Relaxed surfaces of Y2Se3 (R-3m)

Miller indices refer to the conventional cell with roughly a = 4.1 Å, c = 29.0 Å. A slab's termination, or an adsorbate's site, needn't be the most stable one. Unless it was free, the lattice is the bulk crystal's, which may come from another functional.

A (0001) slab (6 Se and 4 Y atoms), relaxed in r2SCAN+D4:
10
Lattice="4.135 0 0 -2.0675 3.581 0 0 0 31.4345" pbc="T T F"
Se 0 0 7.652
Y 2.067 1.194 9
Se 0 2.387 10.87
Y 0 0 12.737
Se 2.067 1.194 14.087
Se 0 2.387 17.348
Y 0 0 18.697
Se 2.067 1.194 20.564
Y 0 2.387 22.434
Se 0 0 23.783
